Relaxed surfaces of Mg2MnNb2O8 (C2/c)

Miller indices refer to the conventional cell with roughly a = 19.4 Å, b = 6.1 Å, c = 5.2 Å, beta = 90.3°. A slab's termination, or an adsorbate's site, needn't be the most stable one. Unless it was free, the lattice is the bulk crystal's, which may come from another functional.

A (100) slab (16 Mg, 8 Mn, 16 Nb and 64 O atoms), relaxed in r2SCAN:
104
Lattice="5.1478 0 0 -0.0008 11.934 0 0 0 33.9281" pbc="T T F"
Mn 3.909 5.109 7.92
Mn 3.909 11.076 7.92
O 3.157 0.809 8.403
O 0.609 5.09 8.422
O 3.157 6.777 8.403
O 0.609 11.057 8.422
O 2.992 3.606 8.74
O 2.992 9.573 8.74
O 0.384 2.372 8.826
O 0.384 8.339 8.827
Nb 3.87 1.964 9.6
Nb 3.87 7.931 9.601
Nb 1.266 3.932 9.662
Nb 1.266 9.899 9.662
O 4.565 0.853 11.04
O 2.361 2.365 10.962
O 4.927 3.642 11.02
O 4.564 6.82 11.041
O 2.361 8.332 10.962
O 4.927 9.609 11.02
O 2.006 5.103 11.051
O 2.006 11.07 11.051
Mg 1.292 0.848 11.75
Mg 3.851 5.152 11.83
Mg 1.292 6.815 11.75
Mg 3.851 11.119 11.83
Mg 3.89 2.167 12.545
Mg 3.889 8.134 12.546
Mg 1.315 3.842 12.59
Mg 1.315 9.809 12.59
O 0.611 2.119 13.283
O 3.182 3.855 13.317
O 0.611 8.086 13.283
O 3.182 9.822 13.317
O 2.821 0.634 13.351
O 0.243 5.35 13.38
O 2.82 6.601 13.351
O 0.243 11.317 13.379
Nb 1.345 1.014 14.703
Nb 3.921 4.965 14.737
Nb 1.345 6.981 14.703
Nb 3.921 10.932 14.737
O 4.785 0.651 15.585
O 2.209 5.335 15.587
O 4.785 6.618 15.585
O 2.209 11.302 15.586
O 2.129 2.242 15.8
O 4.708 3.732 15.819
O 2.128 8.208 15.8
O 4.707 9.699 15.82
Mn 3.881 2.032 16.96
Mn 1.318 3.937 16.968
Mn 3.881 7.999 16.96
Mn 1.318 9.905 16.968
O 0.492 2.237 18.109
O 3.071 3.728 18.128
O 0.491 8.204 18.109
O 3.07 9.695 18.128
O 2.99 0.634 18.342
O 0.415 5.318 18.343
O 2.99 6.601 18.342
O 0.414 11.285 18.343
Nb 1.278 1.004 19.191
Nb 3.854 4.955 19.225
Nb 1.278 6.971 19.191
Nb 3.854 10.922 19.225
O 4.956 0.619 20.549
O 4.956 6.586 20.548
O 2.017 2.114 20.611
O 4.588 3.85 20.645
O 2.379 5.335 20.577
O 2.017 8.081 20.611
O 4.588 9.817 20.645
O 2.378 11.302 20.577
Mg 3.884 2.127 21.338
Mg 3.884 8.094 21.338
Mg 1.31 3.803 21.382
Mg 1.309 9.769 21.383
Mg 1.348 0.818 22.098
Mg 1.348 6.785 22.098
Mg 3.908 5.121 22.178
Mg 3.907 11.089 22.178
O 3.193 0.866 22.878
O 0.272 2.327 22.908
O 0.635 5.117 22.887
O 3.193 6.834 22.877
O 0.272 8.294 22.908
O 0.634 11.084 22.888
O 2.839 3.604 22.966
O 2.838 9.571 22.966
Nb 3.933 2.037 24.266
Nb 1.329 4.005 24.328
Nb 3.933 8.004 24.266
Nb 1.329 9.972 24.328
O 4.815 3.598 25.102
O 4.815 9.565 25.102
O 2.207 2.364 25.188
O 2.207 8.331 25.188
O 4.59 0.879 25.506
O 2.042 5.16 25.525
O 4.59 6.846 25.506
O 2.042 11.127 25.525
Mn 1.29 0.86 26.008
Mn 1.29 6.827 26.008

A (100) slab (16 Mg, 8 Mn, 16 Nb and 64 O atoms), relaxed in r2SCAN:
104
Lattice="5.1478 0 0 -0.0008 11.934 0 0 0 33.1389" pbc="T T F"
Mg 1.381 0.983 7.798
Mg 1.38 6.95 7.798
O 3.241 0.976 8.11
O 0.579 5.277 8.127
O 3.24 6.943 8.11
O 0.579 11.244 8.127
O 0.396 2.496 8.311
O 2.959 3.742 8.286
O 0.395 8.463 8.311
O 2.959 9.709 8.286
Mg 3.946 5.329 8.979
Mg 3.946 11.296 8.979
Nb 1.373 4.012 9.307
Nb 1.373 9.979 9.308
Nb 3.901 2.195 9.439
Nb 3.901 8.162 9.438
O 4.734 3.874 10.317
O 4.734 9.841 10.317
O 2.215 2.407 10.403
O 2.25 5.282 10.445
O 2.215 8.373 10.402
O 2.25 11.249 10.445
O 4.672 0.807 10.457
O 4.671 6.775 10.457
Mn 1.308 0.955 11.636
Mn 1.307 6.922 11.636
Mn 3.838 5.052 11.857
Mn 3.838 11.019 11.856
O 3.042 0.766 12.883
O 0.511 5.245 12.863
O 3.042 6.733 12.884
O 0.512 11.211 12.862
O 0.388 2.351 13.096
O 2.973 3.635 13.136
O 0.388 8.318 13.096
O 2.973 9.602 13.136
Nb 3.839 1.981 13.984
Nb 1.25 3.992 13.966
Nb 3.839 7.948 13.984
Nb 1.25 9.959 13.966
O 2.36 2.356 15.338
O 4.931 3.611 15.324
O 2.36 8.323 15.338
O 4.931 9.578 15.324
O 4.567 0.861 15.395
O 1.988 5.093 15.394
O 4.567 6.828 15.395
O 1.988 11.06 15.394
Mg 1.289 0.832 16.113
Mg 3.853 5.126 16.134
Mg 1.289 6.799 16.113
Mg 3.852 11.093 16.134
Mg 3.886 2.134 16.921
Mg 1.323 3.807 16.9
Mg 3.886 8.101 16.921
Mg 1.323 9.774 16.9
O 0.609 2.105 17.639
O 3.187 3.84 17.641
O 0.608 8.072 17.639
O 3.187 9.807 17.641
O 2.816 0.61 17.696
O 0.244 5.321 17.711
O 2.815 6.577 17.696
O 0.244 11.289 17.711
Nb 1.337 0.984 19.051
Nb 3.925 4.94 19.069
Nb 1.336 6.951 19.051
Nb 3.926 10.907 19.069
O 4.788 0.614 19.938
O 2.202 5.298 19.898
O 4.787 6.581 19.938
O 2.202 11.265 19.898
O 2.134 2.199 20.151
O 4.663 3.688 20.172
O 2.134 8.166 20.151
O 4.664 9.655 20.172
Mn 1.337 3.881 21.178
Mn 1.337 9.848 21.178
Mn 3.868 2.011 21.398
Mn 3.868 7.978 21.399
O 2.961 0.559 22.632
O 0.504 2.158 22.577
O 2.925 3.651 22.59
O 2.96 6.526 22.632
O 0.504 8.125 22.578
O 2.925 9.618 22.589
O 0.441 5.059 22.717
O 0.441 11.026 22.717
Nb 1.275 0.771 23.595
Nb 1.274 6.738 23.596
Nb 3.802 4.92 23.727
Nb 3.802 10.887 23.727
Mg 1.23 3.603 24.056
Mg 1.23 9.57 24.055
O 4.78 0.469 24.723
O 2.216 5.19 24.749
O 4.78 6.436 24.724
O 2.216 11.157 24.748
O 1.935 1.989 24.925
O 4.596 3.656 24.907
O 1.935 7.957 24.925
O 4.596 9.623 24.907
Mg 3.795 1.983 25.236
Mg 3.795 7.95 25.236

A (201) slab (24 Mg, 12 Mn, 24 Nb and 96 O atoms), relaxed in r2SCAN:
156
Lattice="11.2839 0 0 3.1546 11.5095 0 0 0 29.0888" pbc="T T F"
O 10.9 2.813 7.107
O 12.477 8.568 7.107
O 2.593 4.472 7.705
O 4.17 10.227 7.705
Nb 12.107 3.919 7.944
O 10.984 5.492 7.901
Nb 13.684 9.674 7.944
O 12.561 11.247 7.901
O 1.836 2.006 8.239
O 3.413 7.761 8.239
Mg 10.095 1.519 8.293
Mg 11.672 7.274 8.293
O 6.58 0.915 8.841
O 8.158 6.67 8.84
Mn 4.092 4.04 8.898
Mg 9.314 5.01 8.905
Mn 5.669 9.795 8.898
Mg 10.891 10.765 8.905
O 8.92 2.956 9.464
O 10.497 8.711 9.465
O 6.027 3.637 9.625
O 7.604 9.392 9.625
O 11.785 3.649 9.825
O 13.363 9.404 9.825
Nb 7.176 2.222 9.946
Nb 8.754 7.977 9.946
O 11.12 1.026 9.966
Nb 1.733 1.57 9.969
O 12.697 6.781 9.966
Nb 3.31 7.325 9.969
O 4.262 5.729 10.107
O 5.839 11.484 10.107
O 3.279 2.825 10.411
O 4.856 8.58 10.411
O 8.418 0.243 10.49
O 9.995 5.997 10.49
Mg 11.871 5.286 10.987
Mg 13.449 11.041 10.987
Mg 10.477 2.552 11.159
Mg 12.054 8.306 11.159
Mn 5.85 5.364 11.263
Mn 7.427 11.119 11.263
O 6.99 1.877 11.854
O 8.567 7.632 11.854
O 1.293 2.117 11.985
O 7.687 4.842 11.976
O 2.87 7.872 11.985
O 9.264 10.597 11.976
Nb 3.255 3.18 12.319
O 10.511 4.199 12.292
O 2.068 4.723 12.27
Nb 9.287 5.698 12.283
Nb 4.832 8.935 12.319
O 12.088 9.954 12.293
O 3.646 10.478 12.27
Nb 10.865 11.453 12.283
O 4.912 3.986 12.482
O 6.489 9.741 12.482
O 9.841 1.128 12.594
O 11.418 6.883 12.594
O 4.003 1.267 12.652
O 5.58 7.022 12.652
Mg 0.627 0.703 13.241
Mg 2.204 6.458 13.241
Mn 6.624 3.308 13.424
Mn 8.201 9.063 13.424
Mg 11.998 3.757 13.552
Mg 13.575 9.511 13.553
O 7.847 0.349 14.18
O 9.425 6.104 14.18
O 2.727 2.973 14.251
O 4.304 8.728 14.251
O 8.466 3.153 14.391
O 10.043 8.908 14.391
O 2.104 0.299 14.531
Nb 9.442 1.616 14.525
O 3.682 6.054 14.531
Nb 11.02 7.37 14.525
Nb 3.937 0.906 14.564
O 11.275 2.222 14.557
Nb 5.515 6.661 14.564
O 12.853 7.977 14.557
O 6.491 5.124 14.698
O 8.069 10.879 14.698
O 12.23 5.303 14.838
O 13.807 11.058 14.838
O 5.533 2.173 14.908
O 7.11 7.928 14.908
Mg 2.959 4.52 15.536
Mg 4.536 10.275 15.536
Mn 8.333 4.968 15.665
Mn 9.911 10.723 15.665
Mg 1.469 1.819 15.848
Mg 3.047 7.573 15.848
O 9.377 1.254 16.437
O 10.954 7.009 16.437
O 3.539 1.393 16.495
O 5.116 7.148 16.495
O 10.046 4.291 16.607
O 11.623 10.046 16.607
Nb 5.67 2.578 16.806
O 1.605 3.553 16.819
O 4.446 4.077 16.796
Nb 11.702 5.096 16.77
Nb 7.247 8.333 16.806
O 3.182 9.308 16.819
O 6.023 9.832 16.796
Nb 13.279 10.851 16.77
O 0.803 0.405 17.104
O 7.27 3.434 17.113
O 2.381 6.159 17.104
O 8.848 9.189 17.113
O 6.39 0.645 17.235
O 7.967 6.4 17.235
Mn 9.107 2.913 17.826
Mn 10.684 8.667 17.826
Mg 4.48 5.725 17.93
Mg 6.057 11.48 17.93
Mg 3.086 2.991 18.101
Mg 4.663 8.745 18.102
O 4.962 2.279 18.599
O 6.539 8.034 18.599
O 11.679 5.451 18.678
O 13.256 11.206 18.678
O 10.695 2.547 18.982
O 12.272 8.302 18.982
Nb 6.203 0.299 19.143
Nb 0.363 0.952 19.12
O 2.259 1.496 19.122
Nb 7.781 6.054 19.143
Nb 1.94 6.707 19.12
O 3.837 7.251 19.122
O 3.171 4.627 19.263
O 4.749 10.382 19.264
O 8.93 4.64 19.464
O 10.508 10.395 19.464
O 6.037 5.321 19.624
O 7.614 11.075 19.624
O 6.799 1.607 20.248
Mg 5.644 3.266 20.184
Mn 10.865 4.236 20.191
O 8.377 7.362 20.248
Mg 7.221 9.021 20.184
Mn 12.442 9.991 20.19
Mg 3.284 1.003 20.796
Mg 4.862 6.758 20.796
O 0.26 0.516 20.85
O 1.837 6.27 20.85
Nb 2.85 4.357 21.144
Nb 4.427 10.112 21.145
O 3.973 2.785 21.187
O 5.55 8.54 21.187
O 1.081 3.804 21.384
O 2.658 9.559 21.384
O 4.057 5.463 21.981
O 5.635 11.218 21.981

A (001) slab (16 Mg, 8 Mn, 16 Nb and 64 O atoms), relaxed in r2SCAN:
104
Lattice="10.0277 0 0 3.5494 11.394 0 0 0 24.6221" pbc="T T F"
O 3.227 1.931 7.305
O 5.002 7.628 7.305
O 7.933 3.187 7.463
O 9.707 8.884 7.463
O 2.901 4.906 7.66
O 4.676 10.603 7.66
O 5.961 0.311 7.804
O 7.736 6.008 7.804
Mg 3.922 0.166 8.04
Mg 5.697 5.863 8.04
Mg 6.494 2.162 8.317
Mg 8.269 7.859 8.317
Nb 3.404 3.335 8.452
Nb 8.64 4.496 8.536
Nb 5.179 9.031 8.452
Nb 10.414 10.194 8.535
Mn 10.143 0.743 8.562
Mn 11.918 6.44 8.562
O 5.268 3.832 8.739
O 7.043 9.529 8.739
O 10.379 5.163 8.939
O 12.154 10.86 8.938
O 9.471 2.495 9.46
O 11.246 8.192 9.46
O 4.154 1.276 9.654
O 5.929 6.973 9.654
O 2.386 3.125 10.077
O 4.16 8.822 10.077
O 1.372 0.358 10.179
O 7.702 4.49 10.17
O 3.147 6.055 10.179
O 9.477 10.187 10.17
O 6.834 1.922 10.274
O 8.608 7.62 10.274
Mg 5.822 3.615 10.915
Mg 7.597 9.312 10.915
Mg 5.565 0.606 11.045
Nb 2.752 1.231 11.011
Mn 11.438 4.757 10.951
Mg 7.34 6.303 11.045
Nb 4.526 6.928 11.011
Mn 13.213 10.454 10.951
Nb 8.537 2.446 11.111
Nb 10.312 8.143 11.111
O 5.523 5.428 11.733
O 7.298 11.125 11.733
O 9.144 0.91 11.87
O 9.837 3.776 11.947
O 10.918 6.607 11.869
O 11.612 9.473 11.947
O 4.529 2.447 12.041
O 6.304 8.144 12.041
O 7.313 3.238 12.581
O 9.088 8.935 12.581
O 2.006 1.909 12.675
O 3.78 7.606 12.675
O 2.699 4.776 12.753
O 4.474 10.473 12.753
O 6.32 0.257 12.889
O 8.095 5.954 12.889
Nb 3.305 3.24 13.511
Nb 5.08 8.937 13.511
Nb 9.091 4.455 13.611
Mg 6.278 5.08 13.578
Nb 10.866 10.152 13.611
Mg 8.053 10.777 13.578
Mn 0.405 0.929 13.671
Mg 6.021 2.071 13.707
Mn 2.18 6.626 13.671
Mg 7.795 7.768 13.707
O 5.009 3.763 14.348
O 6.784 9.46 14.348
O 10.471 5.328 14.443
O 12.246 11.025 14.443
O 4.141 1.196 14.452
O 9.457 2.561 14.545
O 5.915 6.893 14.452
O 11.232 8.258 14.545
O 7.689 4.41 14.968
O 9.463 10.107 14.968
O 2.372 3.19 15.162
O 4.147 8.887 15.162
O 1.464 0.522 15.683
O 3.238 6.219 15.684
O 6.575 1.854 15.883
O 8.35 7.551 15.883
Nb 3.203 1.189 16.086
Mn 1.7 4.942 16.06
Nb 4.978 6.886 16.087
Mn 3.475 10.639 16.06
Nb 8.439 2.351 16.17
Nb 10.213 8.048 16.17
Mg 5.349 3.524 16.305
Mg 7.123 9.221 16.305
Mg 7.921 5.52 16.583
Mg 9.696 11.217 16.582
O 5.882 5.374 16.818
O 7.657 11.072 16.818
O 8.942 0.779 16.962
O 10.716 6.476 16.962
O 3.91 2.498 17.159
O 5.685 8.195 17.159
O 8.616 3.754 17.317
O 10.391 9.451 17.317

A (111) slab (24 Mg, 12 Mn, 24 Nb and 96 O atoms), relaxed in r2SCAN with the first 64 atoms held:
156
Lattice="10.0277 0 0 3.5224 15.3622 0 0 0 26.3748" pbc="T T F"
Mn 1.495 2.691 11.208
Mn 3.256 10.372 11.208
O 7.298 0.588 11.349
O 9.794 1.406 11.263
Mg 7.854 6.643 11.332
O 9.059 8.269 11.349
O 11.555 9.088 11.263
Mg 9.616 14.325 11.332
O 3.101 4.191 11.454
O 5.914 5.256 11.485
O 4.862 11.872 11.454
O 7.676 12.937 11.485
Nb 5.102 7.45 11.984
Nb 6.863 15.131 11.984
O 5.536 2.707 12.155
Mg 7.364 3.73 12.169
O 7.297 10.388 12.155
Mg 9.125 11.411 12.169
O 11.181 6.451 12.35
O 12.942 14.132 12.35
O 2.663 1.406 12.408
O 4.424 9.087 12.408
Nb 4.51 4.297 12.604
O 8.564 5.253 12.59
Nb 6.271 11.978 12.604
O 10.325 12.934 12.59
Nb 9.081 0.707 12.939
Nb 10.842 8.388 12.939
O 6.788 7.432 12.954
O 8.549 15.113 12.954
O 0.9 3.598 13.135
O 2.661 11.279 13.135
O 4.171 6.234 13.194
O 5.932 13.915 13.194
Mg 6.226 1.273 13.374
O 8.055 2.297 13.389
Mg 7.988 8.954 13.374
O 9.816 9.978 13.389
Nb 10.25 5.234 13.559
Nb 12.011 12.915 13.559
O 0.462 0.813 14.089
O 9.437 7.429 14.058
O 2.223 8.494 14.089
O 11.198 15.11 14.058
O 6.293 4.416 14.195
Mg 7.497 6.041 14.211
O 8.054 12.097 14.195
Mg 9.259 13.722 14.211
Mn 2.068 2.313 14.335
O 3.796 3.597 14.281
Mn 3.829 9.994 14.335
O 5.558 11.278 14.281
Mn 3.27 6.919 15.026
Mn 5.031 14.6 15.026
O 1.541 5.635 15.081
O 3.302 13.316 15.081
Mg 7.868 3.191 15.15
O 9.072 4.816 15.167
Mg 9.629 10.872 15.15
O 10.834 12.497 15.167
O 3.115 0.738 15.273
O 5.928 1.803 15.303
O 4.876 8.419 15.273
O 7.689 9.484 15.303
O 2.669 4.106 7.461
O 3.017 7.115 7.543
O 4.43 11.788 7.461
O 4.778 14.796 7.543
O 3.895 1 7.579
O 9.775 4.925 7.564
Mn 1.524 5.795 7.624
O 5.656 8.681 7.579
O 11.536 12.607 7.564
Mn 3.285 13.476 7.624
Nb 3.45 2.716 8.307
O 5.57 6.114 8.338
Nb 5.211 10.397 8.307
O 7.331 13.795 8.338
Mg 7.216 7.257 8.526
Mg 8.977 14.938 8.526
O 9.37 2.291 8.588
O 11.131 9.972 8.588
Nb 4.35 7.483 8.67
Nb 6.111 15.164 8.67
O 6.828 0.901 8.77
O 8.589 8.582 8.77
Nb 9.207 4.165 9.12
Nb 10.968 11.846 9.12
O 4.923 3.247 9.264
O 10.995 7.029 9.315
O 6.684 10.928 9.264
O 12.756 14.71 9.315
O 2.231 1.83 9.411
O 3.992 9.511 9.411
O 7.989 5.689 9.526
O 9.751 13.37 9.526
Mg 6.199 4.707 9.608
Mg 7.961 12.388 9.608
Nb 8.467 1.008 9.671
Nb 10.228 8.689 9.671
O 7.595 3.201 10.202
O 9.356 10.883 10.202
O 10.649 4.328 10.259
O 12.411 12.009 10.259
O 4.537 0.203 10.371
Mg 5.847 1.834 10.382
O 3.776 6.931 10.449
O 6.299 7.884 10.371
Mg 7.608 9.515 10.382
O 5.537 14.612 10.449
Mn 2.032 5.842 10.643
Mn 3.794 13.523 10.643
Nb 5.09 3.846 15.79
Nb 6.851 11.527 15.79
Mg 7.231 0.31 15.968
O 7.287 6.897 15.982
Mg 8.993 7.991 15.968
O 9.048 14.578 15.982
O 8.607 1.75 16.247
O 4.352 5.508 16.191
O 10.368 9.431 16.247
O 6.113 13.189 16.191
O 1.312 3.037 16.276
O 3.074 10.718 16.276
Nb 4.44 0.764 16.615
Nb 6.201 8.445 16.615
O 6.809 3.995 16.843
Nb 10.968 4.937 16.82
O 8.57 11.676 16.843
Nb 12.729 12.618 16.82
Mg 8.141 5.398 16.927
Mg 9.902 13.08 16.927
O 4.229 2.703 17.021
O 5.99 10.384 17.021
O 0.897 0.27 17.083
O 2.658 7.951 17.083
Nb 10.112 1.889 17.303
O 9.784 6.487 17.257
Nb 11.873 9.57 17.303
O 11.545 14.168 17.257
O 9.482 3.931 17.764
O 11.243 11.613 17.764
O 6.404 0.969 17.914
Mn 3.813 6.458 17.906
O 8.165 8.65 17.914
Mn 5.574 14.139 17.906
Mg 7.452 2.59 17.983
O 5.376 7.588 18.026
Mg 9.213 10.271 17.983
O 7.137 15.269 18.026
O 2.202 5.285 18.058
O 3.964 12.966 18.058
Mg 7.87 0.034 18.688
Mg 9.631 7.715 18.688
O 9.039 1.552 18.889
O 10.8 9.234 18.889
